Relaxed surfaces of Ca2Cu2Sn3 (Cmcm)

Miller indices refer to the conventional cell with roughly a = 4.6 Å, b = 19.8 Å, c = 7.2 Å. A slab's termination, or an adsorbate's site, needn't be the most stable one. Unless it was free, the lattice is the bulk crystal's, which may come from another functional.

A (112) slab with H added as an adsorbate (16 Ca, 16 Cu, 1 H and 24 Sn atoms), relaxed in r2SCAN with the first 28 atoms held:
57
Lattice="10.0594 0 0 -2.0864 11.4641 0 0 0 25.2825" pbc="T T F"
Sn 8.251 4.192 6.399
Ca 9.317 0.983 6.843
Sn -0.168 10.533 6.779
Sn 7.5 9.054 6.894
Cu 4.978 9.392 6.916
Ca 5.877 6.102 6.951
Sn 6.105 0.247 7.207
Ca 0.14 7.177 7.414
Sn 0.75 3.962 7.455
Ca 3.191 1.789 7.573
Cu 3.034 5.107 7.701
Cu 6.691 2.751 7.843
Sn 3.305 7.643 7.895
Cu 2.027 10.044 8.143
Sn 4.804 3.908 9.346
Sn 7.247 7.624 9.407
Cu 5.389 1.343 9.466
Sn 0.796 2.192 9.719
Ca 4.84 9.647 9.775
Sn 8.075 1.348 9.862
Ca 8.145 4.528 9.868
Cu 4.987 6.462 9.921
Cu 2.014 8.386 10.072
Ca -1.103 10.444 10.057
Ca 2.045 5.133 10.419
Sn -0.287 7.326 10.626
Cu 3.262 2.084 10.844
Sn 2.093 10.969 10.752
Cu 4.703 4.867 11.929
Sn 3.803 7.449 12.02
Sn 6.195 11.07 12.149
Ca 5.902 1.765 12.445
Ca 7.01 7.973 12.687
Cu 3.9 10.005 12.702
Cu 2.975 0.497 12.884
Ca -0.18 2.405 12.911
Sn -0.137 5.585 12.923
Ca 1.043 8.766 12.991
Sn 7.101 4.777 13.104
Sn 3.14 3.067 13.322
Cu 2.636 5.628 13.355
Sn -1.354 10.791 13.436
Cu 3.769 8.354 14.64
Sn 2.567 10.825 14.822
Cu 1.255 4.194 14.886
Sn 7.227 2.925 15.266
Cu 4.872 1.885 15.357
Ca 5.721 11.176 15.366
Ca 4.611 4.848 15.54
Sn 1.791 6.702 15.553
Cu 0.898 9.061 15.825
Ca 2.174 0.981 15.922
Ca 8.677 5.922 15.942
Sn 6 7.745 15.885
Sn -1.654 9.321 15.922
Sn -0.309 2.765 16.372
H 3.918 2.509 16.478

A (112) slab with H added as an adsorbate (16 Ca, 16 Cu, 1 H and 24 Sn atoms), relaxed in r2SCAN with the first 28 atoms held:
57
Lattice="10.0594 0 0 -2.0864 11.4641 0 0 0 25.2825" pbc="T T F"
Sn 8.251 4.192 6.399
Ca 9.317 0.983 6.843
Sn -0.168 10.533 6.779
Sn 7.5 9.054 6.894
Cu 4.978 9.392 6.916
Ca 5.877 6.102 6.951
Sn 6.105 0.247 7.207
Ca 0.14 7.177 7.414
Sn 0.75 3.962 7.455
Ca 3.191 1.789 7.573
Cu 3.034 5.107 7.701
Cu 6.691 2.751 7.843
Sn 3.305 7.643 7.895
Cu 2.027 10.044 8.143
Sn 4.804 3.908 9.346
Sn 7.247 7.624 9.407
Cu 5.389 1.343 9.466
Sn 0.796 2.192 9.719
Ca 4.84 9.647 9.775
Sn 8.075 1.348 9.862
Ca 8.145 4.528 9.868
Cu 4.987 6.462 9.921
Cu 2.014 8.386 10.072
Ca -1.103 10.444 10.057
Ca 2.045 5.133 10.419
Sn -0.287 7.326 10.626
Cu 3.262 2.084 10.844
Sn 2.093 10.969 10.752
Cu 4.693 4.867 11.943
Sn 3.783 7.434 12.019
Sn 6.151 11.079 12.186
Ca 5.919 1.813 12.369
Ca 7.039 7.944 12.626
Cu 3.884 9.981 12.738
Cu 2.969 0.48 12.859
Ca -0.179 2.419 12.91
Sn -0.115 5.605 12.926
Sn 7.17 4.749 13.046
Ca 1.039 8.769 13.008
Cu 2.559 5.622 13.338
Sn 3.169 3.054 13.426
Sn -1.38 10.776 13.406
Cu 3.594 8.306 14.669
Cu 1.274 4.163 14.924
Sn 2.605 10.831 14.862
Cu 4.931 1.905 15.096
Ca 4.783 5.235 15.186
Sn 7.181 3.087 15.385
Ca 5.789 11.416 15.432
Sn 1.774 6.626 15.642
Sn 5.971 8.127 15.724
Ca 2.102 0.909 15.808
Ca 8.639 6.009 15.917
Cu 1.023 9.031 15.87
Sn -1.521 9.388 15.947
Sn -0.304 2.771 16.386
H 6.342 6.542 16.653

A (112) slab (16 Ca, 16 Cu and 24 Sn atoms), relaxed in r2SCAN with the first 28 atoms held:
56
Lattice="10.0594 0 0 -2.0864 11.4641 0 0 0 25.2825" pbc="T T F"
Sn 8.251 4.192 6.399
Ca 9.317 0.983 6.843
Sn -0.168 10.533 6.779
Sn 7.5 9.054 6.894
Cu 4.978 9.392 6.916
Ca 5.877 6.102 6.951
Sn 6.105 0.247 7.207
Ca 0.14 7.177 7.414
Sn 0.75 3.962 7.455
Ca 3.191 1.789 7.573
Cu 3.034 5.107 7.701
Cu 6.691 2.751 7.843
Sn 3.305 7.643 7.895
Cu 2.027 10.044 8.143
Sn 4.804 3.908 9.346
Sn 7.247 7.624 9.407
Cu 5.389 1.343 9.466
Sn 0.796 2.192 9.719
Ca 4.84 9.647 9.775
Sn 8.075 1.348 9.862
Ca 8.145 4.528 9.868
Cu 4.987 6.462 9.921
Cu 2.014 8.386 10.072
Ca -1.103 10.444 10.057
Ca 2.045 5.133 10.419
Sn -0.287 7.326 10.626
Cu 3.262 2.084 10.844
Sn 2.093 10.969 10.752
Cu 4.713 4.861 11.939
Sn 3.798 7.434 12.041
Sn 6.176 11.076 12.15
Ca 5.928 1.812 12.364
Ca 6.989 7.96 12.724
Cu 3.875 10.019 12.702
Cu 2.977 0.482 12.857
Ca -0.165 2.416 12.915
Sn -0.102 5.595 12.921
Ca 1.047 8.761 13.011
Sn 7.18 4.745 13.062
Cu 2.578 5.588 13.307
Sn 3.169 3.03 13.44
Sn -1.362 10.78 13.375
Cu 3.875 8.379 14.647
Cu 1.281 4.188 14.941
Sn 2.594 10.773 14.877
Cu 4.951 1.844 15.086
Ca 4.784 5.172 15.19
Sn 7.232 2.995 15.342
Ca 5.754 11.235 15.37
Sn 1.865 6.701 15.561
Ca 2.11 0.841 15.834
Ca 8.723 5.962 15.94
Cu 0.923 9.024 15.869
Sn -1.601 9.357 15.891
Sn 6.064 7.878 16.008
Sn -0.267 2.747 16.396

A (151) slab (16 Ca, 16 Cu and 24 Sn atoms), relaxed in r2SCAN+rVV10 with the first 24 atoms held:
56
Lattice="8.4927 0 0 -2.3775 13.6877 0 0 0 25.5172" pbc="T T F"
Sn 2.803 13.227 11.024
Sn 3.421 8.931 11.131
Cu 3.265 1.503 11.25
Ca 6.404 2.479 11.224
Ca 3.381 5.416 11.42
Ca 0.357 8.092 11.359
Cu 0.473 12.005 11.53
Sn 0.317 4.576 11.649
Ca 5.827 11.029 11.556
Sn 0.934 0.281 11.756
Sn 5.786 7.875 12.202
Cu 2.687 11.015 12.533
Cu 4.72 13.478 12.985
Sn 3.998 2.931 13.315
Sn 0.357 10.525 13.761
Sn 0.975 6.23 13.869
Cu -1.559 12.489 13.987
Ca 1.58 13.465 13.961
Ca 6.404 5.39 14.097
Ca 0.934 2.714 14.158
Ca 3.381 8.327 14.294
Cu 6.52 9.303 14.268
Sn 6.364 1.875 14.386
Sn 4.604 11.267 14.493
Sn 0.271 8.216 7.746
Sn 7.889 1.999 8.299
Sn 5.718 11.647 8.273
Ca 0.785 4.891 8.43
Cu 5.945 3.65 8.656
Cu 4.213 5.358 8.748
Sn 2.771 7.466 8.739
Ca 5.752 8.436 8.683
Ca 2.072 0.066 8.773
Ca 2.725 10.901 8.768
Cu 5.383 1.175 8.984
Sn 3.436 2.892 8.956
Sn -0.336 10.593 9.333
Cu 5.125 13.615 9.836
Sn 6.564 5.755 10.177
Cu 1.154 2.496 10.347
Cu 0.138 8.31 15.17
Sn 3.22 5.051 15.34
Cu 2.282 10.879 15.681
Sn 1.628 0.213 16.185
Cu 4.401 9.631 16.533
Sn 6.348 7.913 16.561
Ca -0.781 10.74 16.744
Ca 4.682 13.592 16.749
Ca 4.033 2.37 16.834
Sn 7.013 3.34 16.778
Cu 5.571 5.448 16.769
Cu 3.839 7.156 16.862
Ca 0.506 5.915 17.087
Sn 1.896 8.807 17.218
Sn 1.689 12.847 17.244
Sn 1.021 2.59 17.771

A (171) slab (20 Ca, 20 Cu and 30 Sn atoms), relaxed in r2SCAN+rVV10 with the first 24 atoms held:
70
Lattice="8.4927 0 0 0.0687 16.6162 0 0 0 26.0589" pbc="T T F"
Cu 2.041 6.787 11.207
Sn 5.221 10.971 11.224
Ca 5.181 7.754 11.342
Sn 8.204 5.498 11.505
Cu 3.842 2.457 11.784
Ca 2.158 10.618 12.02
Sn 7.587 9.752 12.106
Sn 2.198 14.133 12.314
Ca 7.627 13.268 12.4
Cu 5.874 4.812 12.636
Sn 1.512 1.772 12.915
Ca 4.604 16.132 13.078
Cu 7.674 0.483 13.213
Sn 4.563 12.915 13.196
Cu 8.088 3.671 13.462
Sn 2.775 7.856 13.479
Ca 2.735 4.638 13.597
Sn 5.758 2.383 13.76
Cu 1.464 15.958 14.039
Ca 8.204 7.503 14.275
Sn 5.14 6.637 14.361
Sn 8.245 11.018 14.569
Ca 5.181 10.152 14.655
Cu 3.428 1.697 14.891
Sn 2.991 0.399 7.498
Sn 7.206 3.639 7.52
Ca 6.9 0.469 7.706
Ca 4.196 3.429 7.944
Sn 6.668 7.744 8.394
Ca 0.884 5.758 8.546
Sn 1.114 2.477 8.577
Sn 7.59 14.051 8.752
Cu 4.169 6.783 8.9
Cu 4.754 9.333 9.028
Ca 7.903 10.642 9.041
Sn 2.24 8.517 9.145
Cu 6.301 5.358 9.389
Cu 3.042 10.986 9.399
Sn 1.536 13.025 9.751
Ca 4.564 13.936 9.862
Sn 4.479 0.748 9.976
Ca 1.477 16.419 10.332
Cu 8.451 7.925 10.482
Sn 3.97 4.878 10.721
Ca 7.045 2.633 10.765
Cu 1.637 3.581 10.926
Sn 6.917 15.988 10.862
Sn 7.471 15.332 15.095
Ca 2.1 12.926 15.191
Cu 5.152 13.983 15.507
Cu 5.721 0.635 15.664
Sn 2.005 9.599 15.782
Ca 0.359 1.485 15.927
Sn 0.322 4.696 15.857
Sn 3.301 15.858 15.971
Cu 7.366 12.907 16.182
Ca 5.805 4.265 16.462
Sn 2.824 3.588 16.686
Cu 0.929 15.036 16.73
Ca 2.777 6.743 16.844
Sn 5.765 7.693 16.964
Cu 4.321 9.785 17.289
Sn 5.126 12.231 17.537
Cu 2.553 11.439 17.624
Cu 3.105 13.867 17.626
Sn 4.225 1.306 17.731
Ca 7.787 10.183 17.664
Sn 8.253 6.76 17.839
Ca 6.337 15.1 18.028
Sn 0.625 13.054 18.322

A (172) slab (24 Ca, 24 Cu and 36 Sn atoms), relaxed in r2SCAN+rVV10 with the first 33 atoms held:
84
Lattice="11.5952 0 0 0.9461 13.8604 0 0 0 26.8251" pbc="T T F"
Sn 1.551 2.182 11.362
Sn 4.711 12.115 11.395
Sn 4.268 7.797 11.47
Cu 5.671 5.433 11.618
Cu 6.87 8.427 11.571
Sn 8.274 6.063 11.719
Sn 7.83 1.746 11.793
Sn 10.991 11.679 11.826
Ca 7.851 12.204 11.922
Cu 1.665 7.891 12.101
Ca 10.065 8.634 12.317
Ca 10.488 3.223 12.852
Cu 7.293 3.966 13.068
Ca 2.053 13.513 13.246
Sn 9.563 0.178 13.342
Sn 0.684 5.794 13.45
Sn 1.128 10.111 13.375
Cu 2.088 3.43 13.598
Cu 3.287 6.423 13.551
Sn 4.69 4.059 13.699
Sn 7.407 9.675 13.806
Sn 5.193 13.602 13.773
Ca 4.268 10.201 13.902
Cu 9.677 5.887 14.08
Ca 6.482 6.631 14.297
Ca 6.905 1.219 14.832
Cu 3.71 1.962 15.048
Ca 10.065 11.509 15.226
Sn 6.926 12.035 15.322
Sn 8.696 3.79 15.43
Sn 9.14 8.107 15.355
Cu 11.299 4.42 15.53
Cu 10.1 1.426 15.578
Sn 2.888 5.714 7.669
Sn 4 9.764 7.81
Sn 5.308 1.624 7.866
Ca 2.328 2.639 7.949
Cu 2.55 11.862 8.09
Cu 1.344 9.565 8.194
Sn 11.619 11.78 8.414
Ca 6.008 12.204 8.415
Ca 5.955 7.221 8.83
Sn 5.03 4.231 9.116
Cu 2.952 7.804 9.118
Sn 7.458 0.447 9.249
Cu 10.489 9.617 9.167
Ca 8.206 3.795 9.447
Cu 9.24 11.867 9.355
Sn 7.906 9.653 9.466
Sn 11.457 3.795 9.566
Sn 3.3 13.812 9.591
Sn 12.036 7.601 9.718
Cu 9.325 7.484 9.815
Ca 10.569 0.656 10.018
Cu 5.357 9.863 10.234
Ca 2.279 10.43 10.581
Ca 2.535 5.175 10.941
Cu 10.809 5.779 11.126
Ca 4.72 1.797 11.325
Sn 1.066 2.021 15.544
Ca 0.709 8.067 15.849
Sn 1.774 11.482 15.788
Sn 3.91 7.682 15.889
Cu 6.175 4 16.069
Ca 2.901 4.701 16.185
Cu 12.471 13.689 16.583
Ca 4.212 13.209 16.843
Ca 6.441 9.279 17.126
Cu 7.768 2.22 17.295
Sn 5.072 2.028 17.373
Cu 7.568 13.773 17.35
Cu 2.557 2.214 17.636
Sn 5.6 6.04 17.597
Ca 8.806 6.023 17.689
Sn 3.24 9.962 17.661
Cu 8.827 11.759 17.719
Sn 9.216 0.14 17.873
Sn 0.397 5.576 17.993
Sn 9.513 9.319 17.956
Ca 11.117 2.575 18.228
Ca 11.916 11.402 18.622
Ca 3.063 7.138 19.147
Sn 11.662 8.149 19.334
Sn 2.475 4.007 19.484

A (110) slab (12 Ca, 12 Cu and 18 Sn atoms), relaxed in r2SCAN+rVV10:
42
Lattice="7.1661 0 0 0 10.0052 0 0 0 27.9102" pbc="T T F"
Ca 1.792 2.251 7.701
Sn 1.792 5.447 8.135
Ca 5.375 4.355 8.17
Sn 0.384 9.26 8.82
Sn 3.199 9.26 8.82
Cu 3.944 6.797 9.099
Cu 6.805 6.797 9.099
Sn 3.979 1.878 9.776
Sn 6.77 1.878 9.776
Cu 0.487 4.357 10.267
Cu 3.096 4.357 10.267
Sn 5.375 5.752 10.974
Ca 1.792 7.032 11.013
Ca 5.375 9.111 11.339
Ca 1.792 0.949 11.917
Ca 5.375 3.034 12.466
Sn 1.792 4.266 12.629
Cu 4.028 5.695 13.247
Cu 6.721 5.695 13.247
Sn 0.375 8.164 13.635
Sn 3.208 8.164 13.635
Sn 3.958 0.803 14.275
Sn 6.791 0.803 14.275
Cu 0.445 3.272 14.663
Cu 3.138 3.272 14.663
Sn 5.375 4.701 15.281
Ca 1.792 5.933 15.444
Ca 5.375 8.018 15.993
Ca 1.792 9.861 16.572
Ca 5.375 1.935 16.897
Sn 1.792 3.215 16.936
Cu 4.07 4.61 17.643
Cu 6.679 4.61 17.643
Sn 0.396 7.089 18.135
Sn 3.187 7.089 18.135
Cu 0.361 2.17 18.812
Cu 3.222 2.17 18.812
Sn 3.967 9.712 19.09
Sn 6.782 9.712 19.09
Ca 1.792 4.612 19.741
Sn 5.375 3.52 19.775
Ca 5.375 6.716 20.209

A (171) slab (20 Ca, 20 Cu and 30 Sn atoms), relaxed in r2SCAN+rVV10 with the first 24 atoms held:
70
Lattice="8.4927 0 0 0.0687 16.6162 0 0 0 26.0869" pbc="T T F"
Ca 3.958 0.484 11.048
Sn 7.05 14.845 11.211
Cu 2.687 11.804 11.49
Ca 0.934 3.349 11.726
Sn 6.364 2.483 11.812
Sn 0.975 6.864 12.02
Ca 6.404 5.998 12.106
Cu 4.72 14.159 12.342
Sn 0.357 11.118 12.621
Ca 3.381 8.862 12.784
Sn 3.34 5.645 12.902
Cu 6.52 9.829 12.919
Sn 1.552 0.586 13.185
Cu 6.934 13.018 13.167
Ca 1.58 13.985 13.303
Sn 4.604 11.729 13.465
Cu 0.241 8.689 13.745
Ca 6.981 0.233 13.981
Sn 3.986 15.983 14.067
Sn 7.021 3.748 14.275
Ca 3.958 2.882 14.361
Cu 2.274 11.043 14.597
Sn 6.404 8.003 14.876
Ca 0.934 5.747 15.039
Sn 5.784 13.189 7.382
Ca 2.785 12.389 7.867
Sn 5.472 0.421 8.106
Sn 8.164 12.044 8.243
Ca 8.285 15.218 8.222
Sn 6.366 6.779 8.572
Cu 3.55 2.043 8.691
Ca 6.824 3.306 8.703
Cu 2.986 16.178 8.653
Sn 1.016 1.318 8.88
Cu 1.832 3.747 9.091
Cu 5.049 14.786 9.318
Sn 0.348 5.799 9.443
Ca 3.344 6.765 9.562
Sn 3.363 9.964 9.713
Ca 0.3 9.265 9.82
Cu 7.262 0.653 10.221
Sn 2.759 14.226 10.426
Ca 5.814 11.927 10.489
Sn 4.107 3.871 10.582
Sn 5.761 8.73 10.619
Cu 0.442 12.913 10.646
Cu 0.94 16.112 10.91
Cu 4.021 6.736 15.177
Cu 4.519 9.934 15.441
Sn 0.786 2.36 15.505
Sn 7.693 14.117 15.468
Ca 7.64 10.921 15.597
Sn 2.202 8.621 15.661
Cu 6.123 5.578 15.866
Ca 4.661 13.582 16.267
Sn 1.598 12.883 16.374
Ca 1.616 16.082 16.525
Sn 4.545 0.432 16.644
Cu 8.405 8.062 16.769
Cu 3.061 2.484 16.996
Sn 3.876 4.913 17.207
Ca 6.561 2.925 17.384
Cu 1.342 4.188 17.396
Cu 1.975 6.669 17.434
Sn 7.088 16.068 17.515
Sn 5.289 10.804 17.844
Ca 5.169 7.629 17.865
Sn 7.913 5.81 17.981
Ca 2.176 10.458 18.219
Sn 7.669 9.659 18.704

A (011) slab (32 Ca, 32 Cu and 48 Sn atoms), relaxed in r2SCAN+rVV10 with the first 42 atoms held:
112
Lattice="9.1158 0 0 0 20.7604 0 0 0 28.4712" pbc="T T F"
Sn 2.279 2.386 12.037
Sn 6.837 2.386 12.037
Cu 2.279 5.002 12.002
Cu 6.837 5.002 12.002
Ca 2.279 8.033 12.285
Ca 6.837 8.033 12.285
Sn 0 17.296 12.696
Sn 4.558 17.296 12.696
Sn 0 13.036 12.769
Sn 4.558 13.036 12.769
Sn 0 10.198 12.982
Sn 4.558 10.198 12.982
Sn 0 5.938 13.055
Sn 4.558 5.938 13.055
Ca 2.279 15.201 13.466
Ca 6.837 15.201 13.466
Sn 2.279 0.087 13.714
Sn 6.837 0.087 13.714
Cu 2.279 18.232 13.75
Cu 6.837 18.232 13.75
Ca 0 2.729 14.236
Ca 4.558 2.729 14.236
Cu 2.279 5.908 14.464
Cu 6.837 5.908 14.464
Cu 0 8.182 14.65
Cu 4.558 8.182 14.65
Ca 2.279 11.362 14.878
Ca 6.837 11.362 14.878
Sn 0 14.003 15.4
Sn 4.558 14.003 15.4
Cu 0 16.619 15.364
Cu 4.558 16.619 15.364
Ca 0 19.65 15.647
Ca 4.558 19.65 15.647
Sn 2.279 3.892 16.132
Sn 6.837 3.892 16.132
Sn 2.279 8.153 16.058
Sn 6.837 8.153 16.058
Sn 2.279 1.055 16.345
Sn 6.837 1.055 16.345
Sn 2.279 17.555 16.418
Sn 6.837 17.555 16.418
Ca 0 0.403 7.677
Cu 1.295 3.293 8.138
Cu 7.82 3.293 8.138
Ca 2.26 8.806 8.145
Ca 6.856 8.806 8.145
Cu 0 5.331 8.169
Sn 0 11.323 8.209
Sn 4.558 11.311 8.215
Cu 4.558 6.448 8.361
Ca 0 17.144 9.116
Ca 4.558 17.189 9.116
Sn 2.213 19.324 9.133
Sn 6.903 19.324 9.133
Sn 2.561 1.373 9.313
Sn 6.555 1.373 9.313
Sn 2.252 5.724 9.277
Sn 6.864 5.724 9.277
Cu 0 13.529 9.523
Cu 4.558 13.506 9.55
Sn 2.285 15.034 9.93
Sn 6.831 15.034 9.93
Ca 4.558 3.703 10.206
Cu 0 6.825 10.259
Sn 4.558 9.334 10.285
Sn 0 9.375 10.302
Ca 0 3.735 10.516
Cu 4.558 6.76 10.643
Ca 2.279 11.79 10.748
Ca 6.837 11.79 10.748
Cu 0 15.123 11.273
Cu 4.558 15.131 11.273
Cu 2.286 17.731 11.267
Cu 6.83 17.731 11.267
Ca 0 20.392 11.445
Ca 4.558 20.366 11.365
Ca 0 5.987 16.698
Ca 4.558 6.01 16.782
Cu 0 9.383 16.766
Cu 4.558 9.373 16.805
Sn 0 11.891 17.263
Sn 4.558 11.893 17.254
Ca 2.292 14.532 17.759
Ca 6.823 14.532 17.759
Cu 4.558 17.121 17.823
Cu 2.235 19.705 17.84
Cu 6.881 19.705 17.84
Cu 0 17.362 17.856
Ca 4.558 2.302 18.126
Ca 0 2.227 18.446
Cu 2.329 7.232 18.669
Cu 6.787 7.232 18.669
Sn 2.012 4.712 18.924
Sn 7.104 4.712 18.924
Ca 2.269 10.45 19.026
Ca 6.847 10.45 19.026
Sn 4.558 19.803 19.115
Sn 0 8.085 19.19
Sn 4.558 8.287 19.257
Sn 0 19.846 19.269
Cu 2.343 0.584 19.544
Cu 6.773 0.584 19.544
Sn 0 12.838 19.948
Sn 0 15.636 19.923
Sn 4.558 12.812 19.956
Sn 4.558 15.616 20.002
Ca 2.284 17.771 20.132
Ca 6.832 17.771 20.132
Ca 4.558 5.475 20.762
Sn 2.85 2.716 20.882
Sn 6.265 2.716 20.882

A (133) slab (24 Ca, 24 Cu and 36 Sn atoms), relaxed in r2SCAN+rVV10 with the first 34 atoms held:
84
Lattice="11.9018 0 0 4.0471 13.2901 0 0 0 26.8992" pbc="T T F"
Cu 11.114 8.759 11.216
Sn 9.473 0.699 11.342
Sn 10.226 11.287 11.277
Sn 11.713 2.443 11.533
Sn 3.105 5.146 11.599
Cu 14.118 7.673 11.659
Sn 4.236 9.335 11.692
Cu 4.835 3.116 11.858
Ca 11.87 5.636 11.914
Ca 4.809 12.774 12.229
Ca 5.903 6.8 12.658
Ca 6.697 0.648 12.974
Cu 1.831 3.168 13.03
Sn 6.476 10.239 13.196
Cu 8.496 11.901 13.228
Sn 3.561 1.138 13.288
Sn 6.854 3.841 13.354
Sn 9.094 5.585 13.545
Sn 12.388 8.288 13.611
Cu 11.5 10.815 13.671
Sn 13.52 12.477 13.703
Cu 2.216 6.258 13.869
Ca 9.251 8.779 13.925
Ca 10.045 2.626 14.241
Ca 3.285 9.942 14.67
Ca 4.079 3.79 14.986
Cu 11.114 6.31 15.042
Sn 11.713 0.091 15.208
Cu 1.831 1.753 15.24
Sn 12.844 4.281 15.3
Sn 4.236 6.983 15.366
Sn 6.476 8.727 15.557
Sn 9.77 11.43 15.623
Cu 4.835 0.667 15.683
Sn 12.448 12.577 7.191
Sn 9.264 3.516 7.371
Ca 10.284 6.37 8.096
Ca 9.308 12.666 8.117
Cu 13.989 10.74 8.244
Cu 8.084 1.568 8.402
Ca 11.111 0.536 8.551
Sn 9.976 9.322 8.772
Sn 11.698 3.784 8.985
Cu 11.752 11.008 9.027
Sn 7.12 6.277 9.078
Sn 12.865 8.36 9.135
Sn 4.425 10.706 9.133
Sn 6.321 12.789 9.138
Ca 4.057 7.338 9.164
Cu 13.309 5.796 9.523
Sn 5.847 2.1 9.691
Ca 2.636 2.481 9.892
Cu 11.474 13.234 9.999
Ca 7.265 9.769 10.201
Cu 5.488 4.753 10.314
Ca 8.606 3.743 10.635
Cu 8.1 12.985 11.043
Sn 8.971 7.167 11.103
Ca 13.453 10.744 11.181
Ca 6.543 11.972 15.718
Sn 6.978 2.259 15.796
Cu 11.896 9.732 15.856
Ca 7.342 5.683 16.265
Cu 10.461 4.674 16.585
Ca 12.731 12.947 16.698
Cu 8.522 9.482 16.9
Ca 13.313 6.945 17.007
Sn 10.102 7.326 17.208
Cu 2.64 3.63 17.377
Ca 11.892 2.088 17.735
Sn 3.083 1.066 17.765
Sn 8.829 3.15 17.821
Sn 13.675 9.927 17.761
Sn 3.669 12.01 17.766
Sn 4.25 5.642 17.914
Cu 8.244 11.708 17.872
Sn 5.973 0.104 18.127
Ca 4.838 8.89 18.348
Cu 7.864 7.858 18.497
Cu 6.007 11.977 18.655
Ca 5.665 3.056 18.804
Ca 10.688 10.05 18.782
Sn 6.685 5.91 19.528
Sn 7.548 10.139 19.708

A (132) slab (16 Ca, 16 Cu and 24 Sn atoms), relaxed in r2SCAN+rVV10 with the first 24 atoms held:
56
Lattice="11.5952 0 0 5.3749 10.619 0 0 0 24.8305" pbc="T T F"
Cu 14.882 6.689 10.543
Sn 7.83 1.694 10.657
Sn 12.28 6.068 10.684
Cu 7.293 4.23 11.011
Ca 10.488 3.459 11.088
Cu 9.677 6.389 11.235
Ca 6.482 7.16 11.158
Sn 4.69 4.551 11.562
Sn 9.14 8.925 11.59
Cu 2.088 3.93 11.703
Ca 12.28 9.205 12.045
Sn 15.419 8.681 12.152
Sn 9.563 0.817 12.679
Ca 1.107 0.294 12.786
Cu 11.299 5.569 13.127
Sn 4.247 0.573 13.241
Sn 8.696 4.947 13.269
Cu 3.71 3.109 13.596
Ca 6.905 2.338 13.672
Ca 14.494 6.039 13.742
Cu 6.094 5.269 13.819
Sn 12.702 3.431 14.146
Sn 5.557 7.804 14.174
Cu 10.1 2.809 14.287
Sn 6.156 5.586 6.76
Ca 8.127 2.831 7.695
Sn 11.329 2.783 7.789
Sn 4.262 7.26 8.196
Cu 6.78 7.765 8.253
Ca 2.478 4.607 8.484
Sn 12.537 10.44 8.601
Ca 10.339 8.169 8.712
Cu 10.758 5.087 8.786
Sn 8.285 5.707 8.987
Cu 5.633 4.985 9.237
Cu 13.481 8.149 9.302
Ca 15.818 10.439 9.283
Sn 7.593 9.886 9.362
Sn 1.463 1.948 9.904
Ca 4.672 1.504 10.177
Ca 8.715 7.995 14.654
Sn 11.924 7.55 14.926
Cu 11.501 1.349 15.529
Ca 14.539 9.678 15.547
Sn 11.169 10.231 15.469
Cu 7.754 4.513 15.593
Sn 5.102 3.791 15.843
Cu 2.629 4.411 16.044
Ca 3.048 1.329 16.119
Sn 6.225 9.677 16.229
Ca 10.909 4.891 16.347
Cu 6.607 1.733 16.578
Sn 9.125 2.238 16.635
Sn 13.653 6.715 17.042
Ca 5.26 6.667 17.136
Sn 7.231 3.912 18.07
